Relaxed structures from a DFT study of these cases:
- an O vacancy with added NH near the interface of amorphous Al2O3 on amorphous In3GaZn2O8
- an O vacancy near the interface of amorphous Al2O3 on amorphous In3GaZn2O8

They can include metastable forms and reference structures, such as a clean host or a free molecule. Learned potentials proposed many of the starting structures, and made any amorphous part.

A periodic cell (Al52Ga10HIn30NO157Zn20, charge +4), relaxed in r2SCAN:
271
Lattice="11 0 0 0 11 0 0 0 26.1985" pbc="T T T"
O 0.341 10.057 0.228
O 7.558 9.468 0.269
In 8.249 3.524 0.392
O 5.462 7.116 0.395
In 2.564 3.721 0.62
Zn 3.632 0.315 0.743
Zn 6.943 0.235 0.797
O 9.185 5.209 0.988
Ga 5.719 5.272 0.985
O 6.044 3.233 1.127
In 3.458 7.434 1.111
In 9.421 9.117 1.083
O 1.328 7.727 1.171
O 3.855 5.196 1.404
In 0.07 6.037 1.403
Zn 0.064 2.425 1.624
O 9.201 2.238 1.699
O 3.286 9.659 1.728
O 3.319 2.02 1.894
Zn 1.352 9.715 1.961
O 1.046 3.974 2.28
O 5.855 0.117 2.429
O 9.444 7.495 2.407
O 0.872 0.793 2.563
O 8.855 10.525 2.586
O 6.485 5.694 2.711
Zn 8.422 5.753 2.694
In 5.362 2.139 2.752
O 3.981 7.244 3.164
Zn 4.131 5.16 3.392
Ga 10.331 0.12 3.497
Ga 2.354 1.54 3.451
Zn 8.88 2.729 3.517
O 0.558 6.514 3.632
O 0.229 9.446 3.624
In 4.292 9.465 3.551
O 7.171 1.97 3.941
O 9.406 4.521 3.998
Ga 10.188 7.746 4.111
In 7.263 10.707 4.132
O 4.691 3.49 4.208
Zn 2.318 7.107 4.24
O 3.518 0.348 4.285
In 0.616 4.437 4.305
O 6.134 8.945 4.269
O 10.047 1.511 4.634
In 6.361 6.894 4.569
O 2.649 5.283 4.816
O 1.761 2.555 4.889
O 8.511 7.128 5.006
O 2.955 8.684 5.199
Zn 1.202 9.494 5.313
In 6.314 2.863 5.621
O 8.794 10.185 5.603
O 6.798 4.979 5.701
O 10.828 8.126 5.914
Zn 4.29 0.49 6.029
O 6.323 0.539 6.012
In 8.915 5.03 6.024
In 3.127 3.825 6.104
O 0.056 4.798 6.321
O 5.195 6.946 6.356
In 9.113 1.059 6.478
Zn 1.164 1.542 6.488
O 4.502 2.369 6.644
O 8.139 2.974 6.797
In 8.828 8.416 6.801
O 1.343 10.615 6.829
Zn 0.358 6.546 7.013
In 3.822 8.223 7.095
Zn 5.832 5.438 7.351
O 10.657 1.692 7.636
O 9.315 6.452 7.649
O 4.286 10.279 7.631
O 2.075 2.889 7.741
O 1.757 7.717 7.859
O 7.138 8.81 7.982
In 6.382 10.816 8.014
Ga 0.873 9.426 8.114
O 4.151 4.713 8.179
O 8.272 0.625 8.433
In 3.973 2.581 8.684
O 10.121 9.217 8.756
In 7.747 2.8 8.882
In 0.347 3.003 9.025
O 6.803 4.821 9.004
O 5.874 1.751 9.066
Zn 8.634 5.61 9.235
O 4.248 7.961 9.311
O 9.498 3.891 9.73
Zn 2.283 7.465 9.803
In 6.53 8.103 9.798
O 1.731 9.635 9.773
In 3.82 10.138 9.752
O 3.077 1.136 9.974
In 4.774 5.213 10.113
In 9.202 0.117 10.18
O 5.941 10.124 10.223
Ga 10.085 8.111 10.274
O 8.469 7.206 10.423
O 10.745 1.445 10.511
O 0.469 6.938 10.499
Zn 1.253 0.282 10.635
O 1.689 3.673 10.574
O 7.932 1.765 10.949
O 4.472 3.292 10.905
Zn 5.987 1.994 11.081
O 5.985 6.543 11.184
O 3.113 6.196 11.278
Ga 2.832 2.444 11.4
O 9.848 9.54 11.516
In 1.128 5.37 11.692
In 9.373 2.983 11.831
O 3.639 9.577 11.912
Zn 7.848 6.39 12.174
In 4.502 7.649 12.168
Zn 5.557 10.43 12.21
O 1.96 1.032 12.303
O 7.938 4.506 12.612
O 10.822 4.135 12.707
O 5.344 1.23 12.768
O 6.2 8.756 12.763
Ga 9.925 8.906 13.291
O 9.961 1.489 13.402
N 3.303 2.938 13.488
O 8.623 7.585 13.529
Ga 0.756 1.323 13.646
O 0.679 8.306 13.583
In 2.458 9.545 13.612
O 4.045 3.829 13.916
H 3.422 2.074 14.047
O 1.321 5.63 13.991
O 3.537 7.539 13.979
Zn 3.305 5.65 14.091
Al 7.957 4.23 14.336
Ga 6.125 1.421 14.406
Al 0.222 4.251 14.486
O 7.599 2.515 14.566
O 1.333 2.813 14.592
In 7.121 8.747 14.603
O 1.251 10.88 14.643
O 9.423 9.887 14.812
Al 0.855 7.123 14.902
O 6.605 10.736 15.023
O 9.551 4.606 15.086
In 9.147 1.067 15.294
O 7.251 5.587 15.298
O 3.146 9.426 15.635
O 10.326 7.289 15.743
O 4.083 5.819 15.904
O 5.687 7.712 15.925
Al 8.872 6.268 15.996
Al 3.735 7.732 15.958
O 5.286 1.612 16.064
O 2.017 6.966 16.17
Al 9.855 8.96 16.307
Al 1.893 10.499 16.327
Al 5.793 5.844 16.377
O 10.544 2.215 16.48
Al 1.411 2.674 16.532
O 3.029 3.575 16.454
O 0.686 4.452 16.483
O 8.197 8.183 16.572
Al 2.426 5.25 16.726
Al 6.292 0.269 16.852
O 2.142 1.127 16.876
O 8.145 0.319 16.964
Al 4.552 2.918 17.046
O 0.352 9.692 16.963
Al 9.898 3.776 17.185
O 5.791 4.187 17.183
O 8.963 5.324 17.492
Al 6.594 8.222 17.505
O 5.58 9.787 17.466
O 8.223 2.996 17.572
O 6.642 6.384 17.934
O 3.896 7.747 17.895
Al 7.361 4.498 18.023
O 2.643 10.222 18.182
Al 8.092 1.441 18.337
Al 4.15 9.396 18.42
O 4.114 2.136 18.539
O 2.499 5.367 18.475
O 6.415 1.028 18.639
Al 2.555 1.146 18.743
O 1.442 2.687 18.667
Al 0.905 9.626 18.717
O 10.271 3.584 19.035
Al 2.809 6.985 19.094
O 1.403 8.012 19.246
Al 1.204 4.412 19.294
O 6.862 8.479 19.25
O 10.217 9.139 19.295
O 0.85 0.306 19.474
O 9.351 1.002 19.463
Al 10.92 1.94 19.484
O 0.111 5.782 19.511
Al 7.251 6.762 19.691
O 7.578 4.706 19.793
Al 5.117 1.553 19.91
Al 9.481 5.057 19.93
Al 10.692 7.471 19.948
O 8.962 6.817 20.017
O 4.544 9.376 20.147
Al 9.462 10.388 20.252
O 3.389 0.815 20.42
Al 6.328 9.706 20.47
O 3.536 6.724 20.69
O 5.95 2.835 20.945
O 6.026 6.319 20.894
O 1.907 4.279 20.968
O 7.982 10.07 21.026
O 5.823 0.375 21.144
O 0.464 1.974 21.207
Al 6.213 4.579 21.295
Al 0.929 0.25 21.429
O 1.942 9.799 21.454
Al 3.675 10.311 21.456
O 9.879 4.627 21.61
O 0.111 7.451 21.675
O 10.368 10.506 21.731
Al 2.968 5.458 21.756
Al 4.943 7.457 21.776
O 6.202 8.738 22.046
Al 6.593 1.651 22.232
Al 1.364 3.082 22.152
O 4.399 4.541 22.284
Al 1.655 8.178 22.4
Al 0.096 5.777 22.545
O 3.565 8.456 22.587
O 8.219 2.308 22.678
Al 7.623 9.569 22.684
O 7.211 4.838 22.81
O 1.882 6.332 22.83
O 2.752 2.385 23.011
Al 8.858 4.117 22.985
O 4.04 10.953 23.177
O 1.021 0.439 23.361
O 0.641 4.07 23.359
Al 10.475 10.045 23.421
O 7.074 0.086 23.517
Al 4.169 3.294 23.496
O 9.027 8.914 23.505
O 5.092 6.726 23.562
O 5.598 2.26 23.651
Al 2.663 0.805 23.825
O 9.768 5.869 23.759
O 0.756 8.851 23.88
Al 6.506 5.814 24.127
Al 4.105 8.066 24.223
Al 8.585 1.536 24.258
Al 5.441 10.906 24.296
Al 9.226 7.372 24.43
O 9.871 0.35 24.583
O 9.367 3.347 24.622
O 7.502 7.145 24.795
O 5.364 9.195 24.825
Al 0.086 3.836 24.991
O 4.013 3.353 25.274
O 2.794 8.004 25.35
Al 0.555 0.592 25.385
O 2.371 0.502 25.497
O 6.455 4.64 25.462
O 7.465 1.8 25.631
Al 5.701 2.596 25.567
Al 0.997 8.401 25.633
O 5.201 0.783 25.835
O 10.253 7.737 25.812
Al 6.525 8.254 25.797
O 0.553 2.326 25.875
O 1.005 4.962 25.985

A periodic cell (Al52Ga10HIn30NO157Zn20, charge +2), relaxed in r2SCAN:
271
Lattice="11 0 0 0 11 0 0 0 26.1985" pbc="T T T"
O 0.348 10.042 0.226
O 7.556 9.448 0.279
In 8.244 3.504 0.394
O 5.45 7.098 0.395
In 2.559 3.7 0.622
Zn 6.95 0.23 0.781
Zn 3.643 0.299 0.752
O 9.194 5.184 0.983
Ga 5.717 5.254 0.988
O 6.037 3.219 1.119
In 3.447 7.411 1.124
In 9.422 9.095 1.096
O 1.318 7.709 1.181
O 3.852 5.178 1.402
In 0.079 6.006 1.427
Zn 0.069 2.385 1.63
O 9.204 2.217 1.686
O 3.297 9.64 1.727
O 3.328 2.007 1.884
Zn 1.364 9.707 1.96
O 1.048 3.943 2.276
O 5.869 0.104 2.405
O 9.458 7.464 2.411
O 0.892 0.761 2.564
O 8.879 10.511 2.575
In 5.372 2.117 2.75
O 6.509 5.684 2.689
Zn 8.444 5.716 2.702
O 3.982 7.225 3.16
Ga 2.376 1.524 3.446
Zn 4.145 5.152 3.397
Ga 10.351 0.075 3.515
Zn 8.904 2.713 3.51
O 0.582 6.48 3.626
O 0.253 9.411 3.621
In 4.307 9.442 3.552
O 7.193 1.954 3.911
O 9.442 4.499 3.997
Ga 10.208 7.709 4.115
In 7.286 10.685 4.116
O 4.737 3.494 4.179
O 6.171 8.913 4.2
O 3.566 0.345 4.263
In 0.658 4.402 4.316
Zn 2.335 7.086 4.265
O 10.073 1.497 4.605
In 6.409 6.873 4.559
O 2.675 5.261 4.816
O 1.803 2.551 4.867
O 8.543 7.107 5.005
O 2.976 8.681 5.188
Zn 1.209 9.453 5.332
In 6.351 2.861 5.596
O 8.863 10.143 5.552
O 6.849 4.971 5.678
O 10.86 8.077 5.9
Zn 4.338 0.494 6.016
O 6.376 0.487 5.966
In 8.959 4.997 6.038
In 3.175 3.854 6.162
O 0.105 4.785 6.322
O 5.194 6.919 6.285
In 9.151 1.021 6.449
Zn 1.215 1.516 6.457
O 4.564 2.364 6.601
O 8.172 2.941 6.747
In 8.884 8.393 6.814
O 1.307 10.595 6.826
Zn 0.396 6.527 7.048
In 3.879 8.232 7.084
Zn 5.857 5.438 7.322
O 10.679 1.758 7.547
O 9.362 6.422 7.644
O 4.318 10.294 7.602
O 2.152 2.785 7.684
O 1.79 7.723 7.844
O 7.17 8.76 7.952
In 6.433 10.767 7.982
O 4.191 4.694 8.113
Ga 0.917 9.425 8.155
O 8.354 0.539 8.381
In 4.028 2.523 8.667
In 7.791 2.75 8.834
O 10.172 9.156 8.79
O 5.96 1.661 8.944
O 6.853 4.81 8.948
In 0.402 2.965 8.996
Zn 8.678 5.583 9.247
O 4.344 7.999 9.201
O 9.503 3.832 9.655
Zn 2.321 7.468 9.776
In 6.563 8.089 9.801
O 1.782 9.641 9.789
In 3.893 10.088 9.778
O 3.202 1.075 10.027
In 9.279 0.036 10.145
In 4.885 5.167 10.108
O 1.839 3.6 10.346
Ga 10.185 8.03 10.329
O 6.016 10.101 10.251
O 8.529 7.179 10.417
O 10.8 1.388 10.455
O 0.56 6.859 10.547
Zn 1.382 0.334 10.678
O 4.654 3.202 10.658
O 7.994 1.685 10.879
Zn 6.054 1.855 11.002
O 3.233 6.276 11.066
O 6.045 6.554 11.172
Ga 3.017 2.494 11.431
O 9.886 9.487 11.531
In 1.478 5.21 11.66
In 9.384 2.953 11.752
O 3.662 9.468 11.938
Zn 7.883 6.394 12.175
O 2.011 1.131 12.341
In 4.521 7.491 12.306
Zn 5.538 10.342 12.264
O 10.87 4.163 12.459
O 7.981 4.487 12.563
O 5.381 1.177 12.698
N 3.057 3.821 12.83
O 6.18 8.676 12.839
O 4.351 4.48 13.107
Ga 9.93 8.904 13.321
O 9.968 1.534 13.389
O 8.634 7.574 13.562
In 2.468 9.533 13.645
Ga 0.789 1.384 13.664
H 2.772 3.369 13.701
O 0.667 8.339 13.681
O 1.231 5.637 14.144
O 3.44 7.534 14.061
Al 0.103 4.283 14.184
Al 7.911 4.229 14.285
Zn 3.316 5.566 14.251
Ga 6.047 1.451 14.367
O 7.554 2.526 14.568
In 7.132 8.769 14.649
O 1.255 10.918 14.644
O 1.053 2.898 14.692
O 9.394 9.917 14.817
O 9.555 4.665 14.964
Al 0.824 7.135 14.984
O 6.538 10.758 15.006
In 9.134 1.121 15.291
O 7.234 5.582 15.286
O 3.101 9.446 15.703
O 10.273 7.316 15.81
Al 8.904 6.177 15.932
O 5.656 7.718 15.946
O 4.037 5.862 16.049
Al 3.679 7.74 16.012
O 5.253 1.64 16.056
O 1.949 6.981 16.294
Al 9.8 8.995 16.334
Al 1.845 10.55 16.336
O 2.96 3.606 16.393
Al 5.774 5.864 16.382
Al 1.293 2.712 16.51
O 10.449 2.186 16.63
O 8.133 8.305 16.61
Al 6.255 0.287 16.817
Al 2.377 5.266 16.825
O 8.098 0.347 16.946
O 2.053 1.182 16.914
Al 4.489 2.946 17.007
O 0.658 4.402 17.04
O 0.31 9.729 16.985
O 5.759 4.196 17.175
Al 9.88 3.727 17.374
O 8.922 5.281 17.458
Al 6.548 8.248 17.515
O 5.541 9.816 17.469
O 8.166 2.99 17.677
O 6.627 6.393 17.949
O 3.878 7.797 17.945
Al 7.316 4.504 18.033
O 2.599 10.279 18.218
Al 8.058 1.409 18.359
Al 4.112 9.451 18.427
O 4.089 2.166 18.519
O 2.56 5.377 18.57
O 6.378 0.997 18.664
Al 0.868 9.633 18.731
Al 2.522 1.187 18.762
O 1.409 2.632 18.862
Al 2.805 7.016 19.129
O 10.189 3.55 19.187
Al 1.134 4.419 19.179
O 1.387 8.032 19.286
O 6.821 8.489 19.267
O 10.178 9.114 19.303
O 9.303 0.974 19.506
O 0.047 5.79 19.491
O 0.775 0.259 19.571
Al 10.878 1.919 19.585
Al 7.221 6.776 19.699
O 7.539 4.733 19.813
Al 5.096 1.57 19.891
Al 9.446 5.064 19.995
Al 10.668 7.464 19.963
O 8.923 6.825 20.079
O 4.517 9.414 20.158
Al 9.452 10.365 20.275
O 3.385 0.852 20.422
Al 6.301 9.722 20.478
O 3.511 6.762 20.735
O 5.933 2.848 20.939
O 5.998 6.336 20.915
O 1.812 4.321 20.967
O 7.959 10.064 21.042
O 5.794 0.39 21.167
O 0.389 1.932 21.321
Al 6.199 4.593 21.286
Al 0.883 0.218 21.482
O 1.955 9.819 21.518
Al 3.675 10.367 21.455
O 9.857 4.637 21.662
Al 2.923 5.456 21.739
O 0.117 7.432 21.688
Al 4.914 7.461 21.806
O 10.338 10.447 21.778
Al 1.338 3.095 22.138
O 6.169 8.751 22.065
Al 6.566 1.67 22.224
O 4.358 4.539 22.272
Al 1.661 8.166 22.422
Al 0.101 5.764 22.573
O 3.551 8.444 22.637
O 8.198 2.298 22.685
Al 7.605 9.559 22.692
O 7.195 4.831 22.814
O 1.879 6.325 22.867
O 2.723 2.369 23.004
Al 8.837 4.099 23.007
O 4.032 10.96 23.193
O 0.995 0.396 23.435
O 0.644 4.064 23.382
O 7.07 0.077 23.539
Al 4.138 3.291 23.484
O 8.992 8.885 23.531
Al 10.447 10.003 23.466
O 5.583 2.279 23.644
O 5.088 6.712 23.586
Al 2.647 0.8 23.843
O 9.777 5.855 23.803
O 0.733 8.81 23.901
Al 6.496 5.799 24.136
Al 8.554 1.498 24.254
Al 4.098 8.043 24.253
Al 5.431 10.886 24.302
Al 9.215 7.351 24.457
O 9.837 0.321 24.61
O 9.354 3.328 24.629
O 7.493 7.118 24.821
O 5.357 9.182 24.845
Al 0.071 3.829 25.002
O 3.996 3.348 25.264
Al 0.55 0.578 25.378
O 2.785 7.991 25.373
O 2.374 0.515 25.521
O 6.445 4.619 25.46
O 7.45 1.788 25.631
Al 5.687 2.596 25.556
Al 0.988 8.38 25.649
O 5.193 0.78 25.825
O 10.239 7.73 25.832
Al 6.518 8.238 25.812
O 0.536 2.312 25.876
O 1.002 4.95 25.995

A periodic cell (Al52Ga10HIn30NO157Zn20, charge +3, net moment 1 μB), relaxed in r2SCAN:
271
Lattice="11 0 0 0 11 0 0 0 26.1985" pbc="T T T"
O 0.349 10.053 0.229
O 7.556 9.457 0.279
In 8.247 3.513 0.391
O 5.456 7.104 0.395
In 2.562 3.711 0.619
Zn 6.943 0.232 0.787
Zn 3.637 0.313 0.753
O 9.196 5.195 0.98
Ga 5.718 5.261 0.986
O 6.04 3.226 1.121
In 3.457 7.424 1.124
In 9.425 9.115 1.089
O 1.329 7.723 1.182
O 3.854 5.188 1.406
In 0.076 6.029 1.412
Zn 0.068 2.412 1.625
O 9.205 2.232 1.695
O 3.296 9.651 1.728
O 3.322 2.021 1.893
Zn 1.363 9.722 1.961
O 1.056 3.958 2.284
O 5.857 0.114 2.417
O 9.454 7.484 2.404
O 0.887 0.789 2.567
O 8.867 10.528 2.577
In 5.367 2.132 2.748
O 6.505 5.689 2.691
Zn 8.439 5.739 2.689
O 3.995 7.234 3.168
Zn 4.129 5.149 3.397
Ga 10.342 0.111 3.498
Ga 2.363 1.553 3.459
Zn 8.891 2.732 3.512
O 0.574 6.505 3.628
O 0.239 9.439 3.617
In 4.303 9.467 3.551
O 7.184 1.968 3.924
O 9.43 4.518 3.992
Ga 10.201 7.736 4.106
In 7.271 10.708 4.119
O 4.714 3.49 4.19
Zn 2.331 7.104 4.248
O 6.156 8.937 4.23
O 3.528 0.352 4.275
In 0.641 4.429 4.309
In 6.377 6.888 4.542
O 10.073 1.518 4.615
O 2.665 5.281 4.823
O 1.787 2.569 4.9
O 8.524 7.124 4.994
O 2.962 8.694 5.186
Zn 1.204 9.491 5.316
In 6.319 2.863 5.604
O 8.821 10.182 5.571
O 6.823 4.979 5.672
O 10.838 8.12 5.9
Zn 4.292 0.506 6.023
O 6.322 0.52 5.971
In 8.936 5.025 6.019
In 3.135 3.873 6.173
O 0.082 4.808 6.316
O 5.197 6.945 6.306
In 9.153 1.055 6.454
Zn 1.185 1.556 6.491
O 4.51 2.378 6.625
O 8.157 2.963 6.751
In 8.843 8.414 6.783
O 1.321 10.626 6.82
Zn 0.37 6.555 7.023
In 3.851 8.238 7.075
Zn 5.851 5.45 7.316
O 10.668 1.738 7.621
O 9.335 6.454 7.637
O 4.294 10.293 7.617
O 2.107 2.854 7.761
O 1.77 7.742 7.836
O 7.148 8.785 7.953
In 6.408 10.791 7.973
O 4.163 4.72 8.113
Ga 0.897 9.447 8.128
O 8.312 0.582 8.375
In 4.009 2.548 8.686
In 7.776 2.776 8.832
O 10.14 9.224 8.765
O 5.926 1.694 8.976
O 6.829 4.818 8.952
In 0.397 2.972 9.067
Zn 8.657 5.595 9.224
O 4.294 7.973 9.237
O 9.507 3.863 9.683
Zn 2.313 7.5 9.769
In 6.535 8.088 9.782
O 1.763 9.649 9.775
In 3.868 10.117 9.765
O 3.161 1.105 10.04
In 9.266 0.077 10.114
In 4.813 5.208 10.071
O 5.982 10.099 10.227
Ga 10.099 8.093 10.278
O 0.488 6.929 10.448
O 8.479 7.191 10.407
O 10.789 1.41 10.501
O 1.805 3.633 10.551
Zn 1.341 0.306 10.69
O 4.586 3.257 10.712
O 7.97 1.712 10.868
Zn 6.03 1.919 11.008
O 3.138 6.245 11.158
O 5.989 6.545 11.166
Ga 2.988 2.449 11.475
O 9.855 9.522 11.511
In 1.237 5.363 11.598
In 9.339 2.954 11.779
O 3.651 9.516 11.928
Zn 7.847 6.389 12.168
In 4.497 7.569 12.245
Zn 5.585 10.361 12.227
O 1.99 1.07 12.36
O 10.808 4.18 12.486
O 7.938 4.489 12.581
O 5.437 1.176 12.698
O 6.189 8.686 12.805
N 3.49 3.228 13.218
O 4.308 4.262 13.312
Ga 9.923 8.909 13.293
O 9.951 1.537 13.402
O 8.629 7.58 13.525
O 0.675 8.312 13.595
In 2.458 9.553 13.629
Ga 0.762 1.354 13.675
O 1.271 5.608 13.988
O 3.476 7.501 14.023
H 3.104 2.96 14.134
Al 0.111 4.253 14.21
Zn 3.277 5.577 14.242
Al 7.928 4.231 14.308
Ga 6.088 1.423 14.378
O 7.572 2.524 14.578
In 7.13 8.747 14.629
O 1.092 2.877 14.667
O 1.224 10.887 14.655
O 9.408 9.899 14.808
Al 0.839 7.107 14.897
O 9.568 4.665 14.977
O 6.565 10.734 15.014
In 9.139 1.103 15.309
O 7.246 5.583 15.291
O 10.308 7.296 15.745
O 3.1 9.415 15.665
O 5.673 7.708 15.936
O 4.062 5.838 16.019
Al 8.898 6.214 15.958
Al 3.7 7.719 15.991
O 5.269 1.62 16.051
O 1.967 6.922 16.196
Al 9.834 8.965 16.307
Al 1.858 10.522 16.339
O 2.99 3.581 16.366
Al 5.79 5.848 16.386
Al 1.309 2.692 16.515
O 10.47 2.176 16.615
O 8.176 8.217 16.584
Al 6.268 0.27 16.833
Al 2.386 5.235 16.812
O 2.078 1.159 16.891
O 0.667 4.407 16.921
O 8.113 0.322 16.957
Al 4.515 2.927 17.012
O 0.326 9.698 16.981
O 5.779 4.179 17.175
Al 9.903 3.735 17.343
O 8.939 5.284 17.463
Al 6.577 8.227 17.509
O 5.557 9.79 17.463
O 8.192 2.982 17.659
O 6.635 6.382 17.947
O 3.865 7.774 17.916
Al 7.337 4.49 18.035
O 2.617 10.254 18.193
Al 8.072 1.406 18.358
Al 4.127 9.423 18.421
O 4.098 2.152 18.517
O 2.557 5.361 18.55
O 6.389 0.995 18.654
Al 0.882 9.621 18.73
Al 2.533 1.167 18.752
O 1.424 2.64 18.799
Al 2.812 6.997 19.126
O 10.222 3.554 19.161
Al 1.16 4.409 19.225
O 1.398 8.017 19.271
O 6.846 8.48 19.258
O 10.197 9.114 19.308
O 0.81 0.267 19.539
O 9.324 0.971 19.496
O 0.071 5.782 19.495
Al 10.897 1.914 19.556
Al 7.236 6.763 19.701
O 7.557 4.721 19.81
Al 5.103 1.558 19.894
Al 9.462 5.057 19.988
Al 10.682 7.459 19.963
O 8.941 6.817 20.064
O 4.53 9.392 20.149
Al 9.458 10.363 20.273
O 3.393 0.832 20.413
Al 6.314 9.709 20.474
O 3.524 6.745 20.726
O 5.941 2.837 20.938
O 6.01 6.325 20.909
O 1.844 4.303 20.969
O 7.968 10.062 21.04
O 5.801 0.377 21.159
O 0.419 1.937 21.286
Al 6.203 4.582 21.292
Al 0.903 0.221 21.468
O 1.959 9.808 21.499
Al 3.685 10.345 21.454
O 9.87 4.632 21.656
Al 2.94 5.451 21.748
O 0.124 7.431 21.687
Al 4.928 7.452 21.802
O 10.354 10.458 21.765
Al 1.349 3.086 22.146
O 6.184 8.74 22.057
Al 6.575 1.657 22.226
O 4.376 4.534 22.275
Al 1.666 8.166 22.42
Al 0.106 5.765 22.575
O 3.562 8.444 22.623
O 8.206 2.296 22.683
Al 7.612 9.557 22.693
O 7.203 4.83 22.814
O 1.888 6.323 22.862
O 2.737 2.369 23.004
Al 8.843 4.095 23.001
O 4.038 10.954 23.188
O 1.005 0.406 23.416
O 0.651 4.063 23.379
O 7.073 0.078 23.532
Al 4.151 3.288 23.488
O 9.007 8.892 23.526
Al 10.46 10.014 23.455
O 5.59 2.268 23.646
O 5.094 6.712 23.581
Al 2.656 0.798 23.838
O 9.785 5.857 23.802
O 0.745 8.821 23.897
Al 6.506 5.803 24.135
Al 4.106 8.048 24.246
Al 8.563 1.505 24.256
Al 5.436 10.892 24.303
Al 9.225 7.357 24.454
O 9.849 0.329 24.604
O 9.359 3.331 24.627
O 7.502 7.126 24.816
O 5.365 9.185 24.838
Al 0.075 3.837 25
O 4.005 3.351 25.267
Al 0.554 0.588 25.378
O 2.793 7.998 25.369
O 2.376 0.516 25.515
O 6.454 4.625 25.462
O 7.456 1.791 25.633
Al 5.694 2.595 25.559
Al 0.998 8.391 25.647
O 5.197 0.781 25.831
O 10.25 7.736 25.832
Al 6.525 8.243 25.808
O 0.543 2.321 25.876
O 1.005 4.957 25.995
